Relaxed structures: Fm-3m TiC(100) on Fm-3m ThGe(100)

2 cells of TiC(100) on 1 of ThGe(100), with [010] along [011]; the film is strained by −0.7% and −0.7% in the plane and +0.5% along its normal. The learned potential PET-MAD placed the film on the substrate, for up to three pairs of terminations. DFT then relaxed up to 6 Å on each side of the interface, with the rest of the substrate held and the rest of the film rigid, and the same atoms of each slab alone.

The interface (12 C, 4 Ge, 4 Th and 12 Ti atoms), relaxed in r2SCAN+rVV10:
32
Lattice="4.2951 0 0 0 4.2951 0 0 0 35.84" pbc="T T F"
Ge 0.007 0 6.703
Th 2.153 2.148 6.872
Th 0.002 0.004 9.822
Ge 2.146 2.153 9.804
Ge 0.003 0.001 12.781
Th 2.15 2.148 12.818
Th 0.007 4.288 15.731
Ge 2.155 2.14 16.29
C 0.008 4.287 18.208
Ti 0.008 2.139 18.431
C 2.156 2.139 18.356
Ti 2.156 4.287 18.431
C 0.008 2.139 20.488
Ti 2.156 2.139 20.534
C 2.156 4.286 20.488
Ti 0.008 4.286 20.56
Ti 0.008 2.139 22.687
C 2.156 2.139 22.666
C 0.008 4.287 22.655
Ti 2.156 4.286 22.687
C 0.009 2.138 24.842
Ti 2.156 2.139 24.834
Ti 0.008 4.287 24.834
C 2.156 4.285 24.842
Ti 0.008 2.139 26.985
C 2.155 2.138 27.002
C 0.008 4.285 27.002
Ti 2.155 4.286 26.985
Ti 2.156 2.138 29.081
Ti 0.009 4.285 29.081
C 0.009 2.139 29.184
C 2.156 4.286 29.184

The slab of Fm-3m ThGe(100) alone (4 Ge and 4 Th atoms), relaxed in r2SCAN+rVV10:
8
Lattice="4.2951 0 0 0 4.2951 0 0 0 22.4" pbc="T T F"
Ge 0.007 0 6.587
Th 2.153 2.148 6.755
Th 0.002 0.004 9.706
Ge 2.146 2.153 9.688
Ge 0.001 0.004 12.723
Th 2.149 2.151 12.727
Th 0.002 0.003 15.677
Ge 2.149 2.15 15.78

The strained slab of Fm-3m TiC(100) alone (12 C and 12 Ti atoms), relaxed in r2SCAN+rVV10:
24
Lattice="4.2951 0 0 0 4.2951 0 0 0 24" pbc="T T F"
C 2.156 2.137 6.572
C 0.008 4.285 6.571
Ti 0.009 2.137 6.665
Ti 2.156 4.285 6.665
C 0.009 2.137 8.746
C 2.156 4.285 8.746
Ti 2.156 2.137 8.769
Ti 0.009 4.285 8.77
Ti 0.009 2.137 10.924
C 2.156 2.137 10.91
C 0.009 4.284 10.91
Ti 2.156 4.285 10.924
C 0.009 2.136 13.09
Ti 2.156 2.138 13.082
Ti 0.009 4.285 13.082
C 2.157 4.284 13.09
Ti 0.008 2.137 15.233
Ti 2.156 4.285 15.233
C 2.155 2.136 15.251
C 0.008 4.284 15.251
Ti 2.156 2.136 17.33
Ti 0.009 4.284 17.33
C 0.009 2.137 17.433
C 2.156 4.284 17.433
